Relaxed structures from a DFT study of interstitial H in amorphous In-Zn oxide (In:Zn = 5:1)

They can include metastable forms and reference structures, such as a clean host or a free molecule. Learned potentials proposed many of the starting structures, and made any amorphous part.

A periodic cell (HIn60O102Zn12, charge -1), relaxed in r2SCAN:
175
Lattice="13.2524 0 0 0 13.2524 0 0 0 13.2524" pbc="T T T"
O 12.201 5.418 -0.001
In 10.816 6.982 0.041
O 4.37 2.238 0.087
In 6.791 9.668 0.053
In 7.464 6.452 0.305
O 4.697 9.869 0.259
Zn 4.248 11.7 0.37
O 6.407 4.666 0.494
In 10.085 11.435 0.605
O 11.38 2.83 0.73
O 6.035 12.662 0.776
O 8.82 13.214 0.762
O 1.831 4.06 0.941
Zn 9.747 4.332 1.084
O 3.061 12.93 1.331
O 6.8 8.081 1.386
O 1.479 9.244 1.351
O 8.386 10.483 1.423
O 11.701 10.17 1.521
In 4.808 1.001 1.739
In 10.132 1.347 1.676
In 1.631 2.163 1.792
In 12.629 4.537 1.843
In 12.973 11.942 1.767
In 2.359 5.875 1.85
O 10.95 7.613 2.025
In 12.965 8.244 2.018
O 8.372 5.723 2.108
O 11.048 12.723 2.067
O 8.808 2.944 2.158
In 6.995 4.096 2.42
O 3.517 7.589 2.363
In 7.261 11.994 2.462
O 0.566 0.521 2.562
O 0.398 6.256 2.599
Zn 10.219 9.491 2.685
O 10.819 4.742 2.871
O 5.972 2.352 2.962
O 3.24 1.781 3.084
O 0.368 3.257 3.141
Zn 7.288 8.611 3.075
In 2.309 9.345 3.341
O 0.889 11.243 3.33
In 2.427 12.8 3.363
In 9.819 6.559 3.477
O 5.574 12.981 3.483
O 3.091 4.959 3.64
O 10.918 1.619 3.719
O 3.512 11.016 3.688
O 8.405 13.22 3.652
O 9.061 8.504 3.943
O 6.781 10.399 3.93
O 5.809 4.851 4.005
O 0.18 8.767 4.091
In 4.339 3.26 4.181
In 9.774 3.36 4.163
In 4.396 6.86 4.167
In 12.985 1.455 4.289
O 10.779 10.63 4.25
In 10.323 12.779 4.292
Zn 1.247 4.469 4.402
O 6.4 7.539 4.498
In 6.816 1.078 4.643
In 12.841 10.764 4.899
In 5.167 11.353 4.881
O 8.888 5.393 5.007
O 11.153 7.217 5.12
O 3.032 8.319 5.05
O 1.752 0.611 5.154
O 8.222 2.467 5.296
O 12.286 12.916 5.255
Zn 6.997 9.096 5.539
In 6.907 5.695 5.61
In 13.193 7.294 5.61
O 0.309 2.968 5.683
O 1.324 5.823 5.727
O 5.118 1.817 5.811
In 10.331 9.129 5.791
O 10.62 3.708 6.059
O 3.377 3.78 6.186
O 1.252 10.538 6.226
O 6.444 12.665 6.196
O 4.851 6.219 6.255
O 9.695 12.889 6.322
O 3.798 11.764 6.495
In 2.037 2.255 6.593
O 5.348 9.546 6.561
In 10.201 5.814 6.67
O 8.486 9.75 6.658
In 1.829 12.474 6.701
In 3.155 9.586 6.763
O 11.716 10.527 6.798
In 2.925 5.943 6.966
In 8.142 11.817 6.991
In 9.037 2.814 7.201
O 6.88 4.172 7.249
O 12.243 5.57 7.233
In 12.296 3.441 7.32
O 7.525 6.944 7.252
In 5.054 3.282 7.376
In 11.515 12.892 7.351
In 4.863 0.118 7.487
O 0.196 8.159 7.529
O 10.461 7.737 7.643
In 5.529 7.75 7.724
O 2.776 0.765 7.862
O 11.233 1.743 7.931
O 3.35 7.79 7.993
In 0.09 10.2 8.134
O 0.244 12.628 8.081
O 0.829 2.717 8.34
O 9.439 4.65 8.408
In 8.654 8.368 8.43
O 8.598 1.598 8.745
O 3.024 4.847 8.742
O 2.165 10.134 8.75
O 5.363 1.809 8.8
In 12.347 6.95 8.802
In 7.385 5.321 8.992
O 7.723 11.817 8.963
O 6.754 8.891 9.177
H 12.616 4.636 9.346
O 5.59 6.345 9.328
O 4.698 12.396 9.396
O 10.933 12.501 9.376
In 1.098 0.955 9.488
In 1.176 4.463 9.539
Zn 7.157 2.093 9.808
In 6.14 10.836 9.827
In 10.401 1.397 9.918
In 2.489 8.3 9.906
O 0.982 6.75 10.026
O 8.663 6.68 10.009
O 9.518 9.521 10.01
O 12.701 10.103 10.136
Zn 4.071 5.605 10.264
O 4.495 9.723 10.304
In 9.273 11.614 10.374
In 2.98 11.187 10.467
O 2.618 1.918 10.612
O 7.188 3.905 10.585
In 9.975 5.125 10.621
Zn 5.524 7.976 10.645
In 4.38 0.864 10.653
O 11.447 6.806 10.696
O 1.319 12.492 10.653
O 12.481 1.076 10.795
O 10.794 3.265 10.946
In 12.501 12.129 10.949
O 9.061 0.286 11.203
Zn 8.509 8.204 11.184
In 11.264 9.111 11.241
O 3.782 7.3 11.252
O 6.272 1.376 11.453
O 4.113 4.236 11.501
O 0.793 4.153 11.553
O 2.109 9.547 11.689
O 7.278 11.111 11.726
O 10.805 11.215 11.937
In 0.399 6.357 12.043
O 3.646 12.563 11.957
O 6.841 7.895 12.054
In 12.493 2.734 12.163
In 5.841 3.422 12.213
In 2.59 3.169 12.38
In 7.426 13.185 12.466
O 9.726 8.579 12.633
Zn 1.825 13.131 12.658
O 9.333 5.514 12.764
O 12.668 8.243 12.764
Zn 0.617 9.878 12.865
O 0.277 11.817 13.017
O 1.073 1.673 13.055
O 2.029 6.737 13.245
In 3.241 8.412 13.185

A periodic cell (HIn60O102Zn12, charge -1), relaxed in HSE06:
175
Lattice="13.2524 0 0 0 13.2524 0 0 0 13.2524" pbc="T T T"
O 4.391 2.203 0.03
O 12.231 5.455 0.032
O 2.044 6.761 0.028
In 10.839 7.009 0.039
In 6.787 9.662 0.046
In 7.483 6.448 0.314
O 4.697 9.851 0.278
Zn 4.271 11.7 0.37
O 6.467 4.641 0.471
In 10.078 11.452 0.605
O 8.902 0.02 0.678
O 11.404 2.847 0.727
O 6.059 12.686 0.774
O 1.943 4.05 0.94
Zn 9.745 4.348 1.094
O 3.086 12.926 1.342
O 6.864 8.087 1.379
O 1.462 9.231 1.379
O 8.334 10.549 1.368
O 11.67 10.192 1.494
In 4.805 1.009 1.709
In 10.165 1.363 1.671
In 1.634 2.182 1.789
In 12.955 11.944 1.774
In 12.612 4.545 1.86
In 2.403 5.858 1.858
O 11.013 7.586 2.037
O 8.391 5.716 2.117
In 13.014 8.187 2.055
O 11.045 12.732 2.083
O 8.837 2.946 2.17
In 7.016 4.084 2.411
O 3.518 7.571 2.403
In 7.232 11.976 2.474
O 0.571 0.532 2.555
O 0.444 6.213 2.615
Zn 10.298 9.474 2.707
O 5.981 2.345 2.901
O 10.827 4.744 2.904
O 3.249 1.794 3.056
O 0.375 3.268 3.128
Zn 7.299 8.61 3.086
In 2.319 9.363 3.343
O 0.87 11.257 3.329
In 2.414 12.814 3.345
In 9.836 6.559 3.49
O 5.581 12.975 3.474
O 8.408 13.188 3.639
O 10.934 1.622 3.72
O 3.116 4.951 3.67
O 3.49 11.043 3.703
O 9.093 8.501 3.914
O 6.749 10.396 3.941
O 5.855 4.818 4.009
O 0.199 8.764 4.1
In 4.362 3.258 4.151
In 9.793 3.348 4.171
In 4.377 6.889 4.2
In 12.999 1.45 4.284
O 10.805 10.624 4.267
In 10.329 12.774 4.289
Zn 1.25 4.503 4.389
O 6.388 7.546 4.497
In 6.825 1.079 4.589
In 12.852 10.769 4.91
In 5.149 11.378 4.876
O 8.901 5.425 5.036
O 3.034 8.362 5.047
O 1.762 0.618 5.146
O 11.18 7.23 5.14
O 12.288 12.921 5.25
O 8.212 2.471 5.258
In 6.908 5.728 5.594
In 13.214 7.32 5.634
Zn 6.959 9.106 5.557
O 5.142 1.843 5.693
O 0.314 2.958 5.679
O 1.33 5.841 5.744
In 10.335 9.135 5.806
O 10.583 3.69 6.088
O 4.834 6.226 6.242
O 1.257 10.543 6.239
O 6.424 12.671 6.204
O 3.409 3.759 6.261
O 9.712 12.82 6.312
O 3.793 11.751 6.503
In 2.034 2.266 6.611
O 5.327 9.532 6.589
O 8.482 9.746 6.648
In 10.221 5.82 6.678
In 1.827 12.482 6.68
In 3.149 9.582 6.774
O 11.737 10.511 6.793
In 2.933 5.901 6.989
In 8.126 11.812 6.976
In 8.908 2.931 7.176
O 6.902 4.18 7.236
In 5.138 3.186 7.294
In 12.283 3.405 7.301
O 12.232 5.535 7.283
O 7.476 6.954 7.26
In 11.524 12.889 7.346
In 4.853 0.048 7.533
O 10.426 7.737 7.637
O 0.161 8.163 7.551
In 5.501 7.743 7.737
O 2.78 0.759 7.838
O 11.332 1.695 7.959
O 3.33 7.783 7.987
In 0.091 10.21 8.142
O 0.259 12.617 8.065
O 0.831 2.722 8.352
O 9.409 4.694 8.405
In 8.627 8.363 8.429
O 8.634 1.659 8.696
O 5.395 1.752 8.744
O 2.894 4.927 8.801
In 12.32 6.959 8.814
O 2.156 10.112 8.766
O 7.708 11.782 8.941
In 7.355 5.328 9.009
O 6.737 8.88 9.185
O 5.56 6.332 9.325
H 12.541 4.641 9.41
O 4.692 12.376 9.433
O 10.938 12.502 9.369
In 1.098 0.949 9.483
In 1.075 4.486 9.55
Zn 7.185 2.04 9.808
In 6.141 10.817 9.849
In 10.412 1.41 9.884
In 2.461 8.285 9.896
O 8.63 6.668 10.02
O 9.497 9.523 10.003
O 0.924 6.791 10.072
O 12.669 10.121 10.128
Zn 4.033 5.597 10.267
O 4.492 9.729 10.332
In 9.274 11.621 10.338
In 2.96 11.166 10.48
O 2.636 1.867 10.622
O 7.155 3.876 10.552
In 9.976 5.141 10.614
O 1.301 12.486 10.644
In 4.387 0.829 10.697
O 11.389 6.83 10.671
Zn 5.512 7.963 10.652
O 12.478 1.076 10.809
O 10.782 3.274 10.941
In 12.487 12.134 10.948
O 9.005 0.299 11.107
O 3.754 7.309 11.242
Zn 8.507 8.197 11.189
In 11.245 9.129 11.232
O 6.275 1.352 11.441
O 4.117 4.241 11.516
O 0.791 4.147 11.571
O 2.089 9.542 11.692
O 7.258 11.114 11.725
O 10.782 11.238 11.928
O 3.621 12.531 11.965
In 0.429 6.37 12.081
O 6.836 7.887 12.064
In 12.489 2.733 12.153
In 5.844 3.42 12.193
In 2.603 3.154 12.361
In 7.45 13.179 12.458
O 9.735 8.58 12.625
O 12.661 8.244 12.742
Zn 1.808 13.134 12.654
O 9.359 5.541 12.775
Zn 0.602 9.874 12.888
O 0.268 11.819 13.034
O 1.082 1.687 13.062
In 3.243 8.423 13.14

A periodic cell (HIn60O102Zn12, charge -1), relaxed in r2SCAN:
175
Lattice="13.2524 0 0 0 13.2524 0 0 0 13.2524" pbc="T T T"
In 6.837 9.681 0.046
O 4.479 2.324 0.136
O 2.055 6.952 0.166
O 4.758 9.97 0.25
Zn 4.275 11.801 0.324
In 7.546 6.51 0.351
O 6.447 4.727 0.498
In 10.102 11.48 0.595
O 11.342 2.838 0.707
O 8.853 13.25 0.736
O 6.066 12.723 0.79
O 2.013 4.118 0.873
Zn 9.748 4.315 1.115
O 1.509 9.411 1.317
O 6.821 8.12 1.414
O 8.386 10.535 1.403
O 3.132 12.995 1.359
O 11.709 10.204 1.459
In 10.114 1.369 1.695
In 1.707 2.219 1.721
In 13.008 11.973 1.725
In 4.849 1.059 1.782
In 12.677 4.583 1.791
In 13.017 8.252 1.818
In 2.407 5.916 1.892
O 11.024 7.527 1.889
O 8.408 5.733 2.132
O 11.075 12.755 2.073
O 8.797 2.965 2.205
In 6.995 4.134 2.437
O 3.521 7.697 2.446
O 0.613 0.567 2.483
In 7.255 12.015 2.483
O 0.424 6.299 2.595
Zn 10.307 9.446 2.609
O 10.875 4.725 2.848
O 6.004 2.385 3.043
O 3.252 1.847 3.1
O 0.416 3.291 3.069
Zn 7.343 8.63 3.106
In 2.278 9.379 3.324
O 0.905 11.315 3.314
In 2.469 12.817 3.349
In 9.925 6.547 3.437
O 5.573 13.001 3.52
O 8.393 0.035 3.633
O 10.917 1.656 3.728
O 3.051 5.047 3.703
O 3.509 10.99 3.76
O 9.163 8.472 3.885
O 0.116 8.861 3.922
O 5.761 4.902 3.967
O 6.83 10.416 3.981
In 12.995 1.437 4.191
In 4.334 3.295 4.229
In 9.804 3.403 4.182
In 4.378 6.916 4.193
O 10.772 10.628 4.206
In 10.302 12.78 4.251
Zn 1.235 4.453 4.423
O 6.411 7.542 4.498
In 6.81 1.123 4.713
In 12.824 10.827 4.843
In 5.184 11.365 4.909
O 8.85 5.392 4.956
O 1.756 0.534 5.138
O 2.744 8.197 5.117
O 11.225 7.127 5.189
O 12.259 12.928 5.206
O 8.301 2.479 5.351
In 0.11 7.445 5.411
O 0.289 2.885 5.625
In 6.846 5.66 5.605
Zn 6.977 9.06 5.579
In 10.363 9.096 5.733
O 5.098 1.863 5.909
O 1.033 5.696 5.875
O 3.247 3.771 6.069
O 10.756 3.902 6.06
O 4.758 6.257 6.225
O 1.216 10.524 6.181
O 6.46 12.674 6.206
O 9.676 12.859 6.277
In 2.027 2.178 6.522
O 5.278 9.468 6.501
O 3.826 11.752 6.536
O 8.519 9.681 6.644
In 10.05 5.818 6.669
In 3.117 9.575 6.743
In 1.853 12.431 6.728
O 11.697 10.505 6.756
In 2.799 5.996 6.891
In 8.149 11.769 6.961
In 9.17 2.71 7.214
O 6.621 4.223 7.241
O 7.498 6.923 7.226
In 12.334 3.331 7.289
In 11.494 12.823 7.3
O 0.086 8.114 7.414
In 4.882 0.192 7.479
In 4.759 3.434 7.564
O 10.463 7.603 7.692
In 5.454 7.71 7.749
O 11.133 1.708 7.837
O 2.776 0.759 7.861
O 3.284 7.788 7.988
O 0.216 12.636 8.038
In 0.077 10.142 8.087
O 0.835 2.66 8.311
O 9.315 4.588 8.304
O 12.665 5.041 8.43
In 8.627 8.325 8.434
O 3.113 4.75 8.569
O 8.546 1.5 8.707
O 2.151 10.188 8.697
O 5.345 1.869 8.828
In 7.263 5.306 8.929
In 12.294 7.043 8.888
O 7.728 11.718 8.922
O 6.71 8.852 9.144
O 10.875 12.423 9.301
In 1.179 4.429 9.449
O 5.482 6.312 9.37
O 4.736 12.442 9.403
In 1.057 0.941 9.48
Zn 7.152 2.131 9.756
In 6.121 10.813 9.802
In 10.334 1.274 9.89
In 2.538 8.377 9.92
O 8.588 6.61 9.965
O 0.885 7.056 9.999
O 9.506 9.442 10.007
O 12.662 10.07 10.081
O 4.459 9.713 10.242
Zn 3.904 5.53 10.405
In 3.017 11.268 10.412
In 9.246 11.518 10.358
In 4.411 0.979 10.635
O 2.556 1.876 10.635
O 7.507 3.929 10.605
In 9.64 4.888 10.641
O 1.296 12.47 10.605
Zn 5.531 7.915 10.662
O 12.396 0.965 10.764
O 11.325 6.858 10.767
O 10.6 3.114 10.928
H 0.028 3.591 10.877
In 12.467 12.075 10.887
O 4.461 3.852 11.108
O 9.064 0.171 11.194
Zn 8.563 8.087 11.198
O 1.98 4.933 11.26
O 3.78 7.316 11.312
In 11.265 9.081 11.265
O 6.348 1.398 11.441
O 2.167 9.652 11.675
O 7.26 11.099 11.697
O 10.794 11.158 11.92
O 3.633 12.657 11.931
In 0.666 6.448 12.007
In 12.368 2.665 12.116
O 6.863 7.896 12.064
In 6.049 3.404 12.249
In 2.766 3.248 12.296
In 7.436 13.166 12.456
Zn 1.783 13.25 12.519
O 9.735 8.476 12.667
O 9.354 5.443 12.784
O 12.762 8.273 12.762
Zn 0.659 9.973 12.807
O 1.098 1.798 12.99
O 0.265 11.897 12.968
O 12.449 5.347 13.109
In 10.947 6.846 13.097
In 3.291 8.555 13.2

A periodic cell (HIn60O102Zn12, charge -1), relaxed in HSE06:
175
Lattice="13.2524 0 0 0 13.2524 0 0 0 13.2524" pbc="T T T"
In 6.841 9.671 0.026
O 4.471 2.318 0.148
O 2.1 6.942 0.147
O 4.766 9.956 0.241
Zn 4.298 11.804 0.324
In 7.542 6.5 0.365
O 6.5 4.689 0.492
In 10.088 11.504 0.595
O 8.908 0.053 0.674
O 11.347 2.85 0.7
O 6.082 12.749 0.801
O 2.06 4.116 0.879
Zn 9.748 4.335 1.14
O 1.524 9.387 1.342
O 6.851 8.124 1.399
O 11.686 10.242 1.438
O 8.338 10.597 1.353
O 3.16 12.992 1.379
In 10.128 1.391 1.696
In 1.706 2.242 1.731
In 12.984 11.996 1.723
In 4.843 1.063 1.79
In 12.668 4.603 1.796
In 13.05 8.225 1.826
In 2.434 5.915 1.88
O 11.058 7.519 1.898
O 8.409 5.731 2.139
O 11.067 12.776 2.082
O 8.814 2.974 2.234
In 7.005 4.122 2.444
O 0.611 0.587 2.486
O 3.53 7.682 2.455
In 7.233 12.009 2.496
O 0.456 6.286 2.577
Zn 10.363 9.431 2.611
O 10.88 4.74 2.866
O 6.008 2.379 3.043
O 3.253 1.865 3.096
O 0.411 3.312 3.065
Zn 7.333 8.626 3.107
In 2.296 9.382 3.327
O 0.876 11.325 3.299
In 2.438 12.821 3.333
In 9.92 6.556 3.441
O 5.586 13.007 3.527
O 8.393 0.006 3.635
O 10.922 1.669 3.73
O 3.077 5.051 3.695
O 3.485 11.019 3.763
O 9.169 8.484 3.855
O 0.137 8.848 3.94
O 5.786 4.879 3.974
O 6.79 10.413 3.981
In 12.99 1.446 4.191
In 4.342 3.299 4.222
In 9.818 3.41 4.197
In 4.37 6.938 4.204
O 10.794 10.628 4.207
In 10.306 12.781 4.247
Zn 1.251 4.49 4.402
O 6.402 7.545 4.502
In 6.82 1.123 4.709
In 12.834 10.83 4.846
In 5.164 11.392 4.895
O 8.849 5.404 4.965
O 1.751 0.537 5.13
O 2.812 8.266 5.103
O 11.202 7.162 5.2
O 12.253 12.934 5.199
O 8.328 2.457 5.355
In 0.063 7.461 5.449
O 0.277 2.887 5.63
In 6.837 5.674 5.6
Zn 6.948 9.077 5.584
In 10.351 9.117 5.717
O 1.072 5.75 5.847
O 5.12 1.854 5.905
O 3.25 3.742 6.064
O 10.759 3.92 6.074
O 4.747 6.272 6.214
O 1.217 10.534 6.194
O 6.457 12.668 6.209
O 9.687 12.807 6.271
In 2.007 2.178 6.516
O 3.822 11.756 6.529
O 5.284 9.473 6.552
O 8.523 9.673 6.638
In 10.017 5.81 6.688
O 11.712 10.493 6.747
In 1.851 12.438 6.711
In 3.128 9.585 6.754
In 2.813 5.989 6.903
In 8.14 11.76 6.953
In 9.178 2.699 7.213
O 6.578 4.248 7.228
O 7.49 6.921 7.234
In 12.329 3.326 7.297
In 11.497 12.818 7.294
O 0.058 8.116 7.438
In 4.875 0.182 7.474
In 4.761 3.399 7.537
O 10.446 7.562 7.715
O 2.772 0.765 7.835
O 11.127 1.708 7.829
In 5.449 7.707 7.756
O 3.281 7.786 7.981
O 0.22 12.659 8.016
In 0.079 10.14 8.09
O 0.831 2.658 8.321
O 9.265 4.556 8.286
O 12.68 5.043 8.421
In 8.629 8.322 8.438
O 3.1 4.739 8.559
O 8.543 1.509 8.703
O 2.147 10.175 8.7
O 5.324 1.855 8.822
In 7.252 5.31 8.902
In 12.293 7.035 8.911
O 7.729 11.669 8.903
O 6.718 8.832 9.155
O 10.871 12.425 9.29
In 1.175 4.432 9.441
O 5.484 6.308 9.359
O 4.736 12.431 9.392
In 1.065 0.933 9.469
Zn 7.132 2.094 9.755
In 6.12 10.799 9.799
In 10.319 1.244 9.88
In 2.547 8.374 9.912
O 8.61 6.543 9.984
O 0.906 7.056 10.006
O 9.503 9.432 10.009
O 12.653 10.11 10.073
O 4.457 9.715 10.228
In 9.245 11.502 10.338
Zn 3.898 5.527 10.397
In 3.01 11.252 10.414
In 4.408 0.94 10.63
O 7.452 3.91 10.597
O 1.294 12.467 10.59
O 2.561 1.831 10.659
In 9.49 4.761 10.703
Zn 5.555 7.897 10.664
O 12.391 0.957 10.764
O 11.391 6.994 10.788
O 10.555 3.064 10.943
H 13.229 3.604 10.896
In 12.467 12.083 10.891
O 9.013 0.145 11.139
O 4.436 3.868 11.142
Zn 8.612 8.035 11.2
O 1.937 4.906 11.258
O 3.789 7.321 11.291
In 11.281 9.117 11.277
O 6.325 1.382 11.449
O 2.17 9.646 11.675
O 7.232 11.099 11.689
O 10.787 11.183 11.917
O 3.629 12.63 11.925
In 0.68 6.469 12.012
In 12.354 2.644 12.111
O 6.896 7.876 12.065
In 2.751 3.241 12.295
In 6.006 3.376 12.268
Zn 1.783 0.015 12.496
In 7.44 13.154 12.456
O 9.758 8.483 12.671
O 9.366 5.455 12.794
O 12.79 8.29 12.805
Zn 0.68 9.983 12.839
O 1.102 1.809 13.005
O 0.274 11.907 12.98
O 12.463 5.39 13.131
In 10.968 6.868 13.081
In 3.302 8.555 13.17

A periodic cell (HIn60O102Zn12, charge -1), relaxed in r2SCAN:
175
Lattice="13.2524 0 0 0 13.2524 0 0 0 13.2524" pbc="T T T"
In 10.798 6.973 0
O 4.274 2.231 0.121
In 6.849 9.645 0.058
In 7.482 6.412 0.308
O 4.745 9.85 0.263
Zn 4.285 11.681 0.359
O 6.471 4.611 0.532
In 10.116 11.482 0.606
O 8.885 0.001 0.738
O 11.407 2.859 0.68
O 6.067 12.645 0.794
O 1.659 4.128 0.873
Zn 9.758 4.346 1.085
O 1.506 9.299 1.285
O 3.084 12.897 1.319
O 6.889 8.067 1.385
O 11.702 10.21 1.492
O 8.447 10.492 1.451
In 4.823 0.99 1.739
In 10.186 1.384 1.659
In 1.67 2.206 1.736
In 12.997 11.97 1.732
In 12.685 4.554 1.806
In 2.344 5.908 1.842
In 12.937 8.297 1.883
O 10.916 7.638 1.992
O 8.412 5.71 2.129
O 11.082 12.758 2.081
O 8.853 2.951 2.181
O 3.489 7.612 2.442
O 0.605 0.555 2.491
In 7.031 4.074 2.466
In 7.24 11.936 2.499
O 0.384 6.333 2.564
Zn 10.152 9.493 2.642
O 10.879 4.737 2.867
O 5.993 2.319 2.974
O 3.245 1.791 3.058
O 0.397 3.254 3.134
Zn 7.271 8.505 3.123
In 2.284 9.36 3.278
O 0.901 11.295 3.304
In 2.459 12.803 3.351
In 9.901 6.536 3.496
O 5.553 12.943 3.496
O 3.049 4.959 3.628
O 8.383 13.2 3.643
O 10.938 1.637 3.726
O 3.504 10.976 3.706
O 0.103 8.876 3.939
O 6.784 10.331 3.931
O 5.8 4.8 4.028
O 9.083 8.436 3.993
In 13.014 1.429 4.239
In 4.331 3.24 4.203
In 9.829 3.382 4.179
O 10.74 10.62 4.214
In 4.26 6.828 4.263
In 10.305 12.786 4.27
Zn 1.214 4.448 4.422
O 6.309 7.492 4.52
In 6.826 1.057 4.646
In 12.807 10.815 4.842
In 5.163 11.293 4.891
O 8.888 5.397 5.02
O 1.768 0.589 5.136
O 2.695 8.223 5.081
O 11.286 7.123 5.221
O 12.272 12.914 5.225
O 8.292 2.44 5.291
In 0.209 7.461 5.424
In 6.871 5.671 5.612
Zn 6.994 9.031 5.559
O 0.274 2.883 5.697
O 5.145 1.783 5.821
O 1.116 5.703 5.825
In 10.363 9.086 5.756
O 10.699 3.839 6.099
O 3.364 3.735 6.162
O 1.203 10.55 6.186
O 6.446 12.594 6.177
O 4.706 6.168 6.292
O 9.679 12.845 6.299
O 5.247 9.47 6.438
O 3.774 11.736 6.495
In 2.029 2.241 6.596
O 8.501 9.694 6.649
In 10.193 5.817 6.696
In 3.074 9.55 6.735
In 1.817 12.472 6.704
O 11.682 10.517 6.769
In 8.145 11.759 6.978
In 2.791 5.774 7.135
In 8.991 2.862 7.203
O 6.9 4.153 7.228
O 7.463 6.959 7.222
In 12.293 3.305 7.343
In 11.494 12.852 7.327
In 5.093 3.2 7.429
O 0.152 8.177 7.435
In 4.873 0.052 7.474
In 5.452 7.727 7.697
O 10.453 7.677 7.681
O 2.766 0.762 7.871
O 11.16 1.679 7.873
O 3.302 7.772 7.994
In 0.073 10.23 8.098
O 0.223 12.617 8.074
O 0.844 2.782 8.397
O 9.376 4.682 8.387
O 12.355 5.14 8.373
In 8.608 8.354 8.428
O 2.146 10.157 8.715
O 5.476 1.621 8.789
O 8.603 1.669 8.776
In 12.277 7.181 8.84
O 3.87 4.053 8.963
In 7.327 5.298 9.006
O 7.713 11.804 8.951
O 6.702 8.908 9.111
In 1.123 4.805 9.231
O 5.574 6.383 9.335
O 4.665 12.323 9.388
O 10.925 12.496 9.366
In 1.151 1.036 9.513
H 3.52 3.278 9.478
In 6.143 10.82 9.847
In 10.396 1.393 9.898
Zn 7.159 2.079 9.864
In 2.495 8.337 9.89
O 8.626 6.677 9.983
O 9.503 9.51 9.999
O 0.866 6.956 10.063
O 12.682 10.109 10.108
O 4.487 9.719 10.335
Zn 4.191 5.546 10.355
In 2.978 11.21 10.429
In 9.265 11.612 10.362
O 2.796 2.024 10.524
In 10.044 5.182 10.519
In 4.453 0.796 10.646
O 6.999 3.902 10.578
Zn 5.517 7.989 10.643
O 1.348 12.561 10.635
O 11.384 6.896 10.746
O 12.483 1.113 10.758
O 10.815 3.31 10.846
In 12.518 12.166 10.899
O 9.04 0.291 11.17
O 3.754 7.3 11.218
Zn 8.524 8.173 11.193
O 0.744 4.243 11.263
In 11.248 9.172 11.284
O 6.276 1.38 11.533
O 2.113 9.598 11.657
O 7.298 11.105 11.736
O 4.066 4.481 11.856
O 10.816 11.254 11.922
In 0.421 6.382 12.04
O 6.839 7.876 12.049
O 3.663 12.555 11.956
In 12.489 2.823 12.081
In 2.511 3.249 12.292
In 5.759 3.405 12.288
In 7.457 13.183 12.493
O 9.703 8.606 12.649
O 9.336 5.505 12.735
Zn 1.862 13.147 12.677
O 12.671 8.28 12.791
Zn 0.63 9.932 12.823
O 1.106 1.727 12.966
O 0.284 11.867 12.975
In 3.251 8.451 13.122
O 12.216 5.425 13.207
O 2.039 6.785 13.249
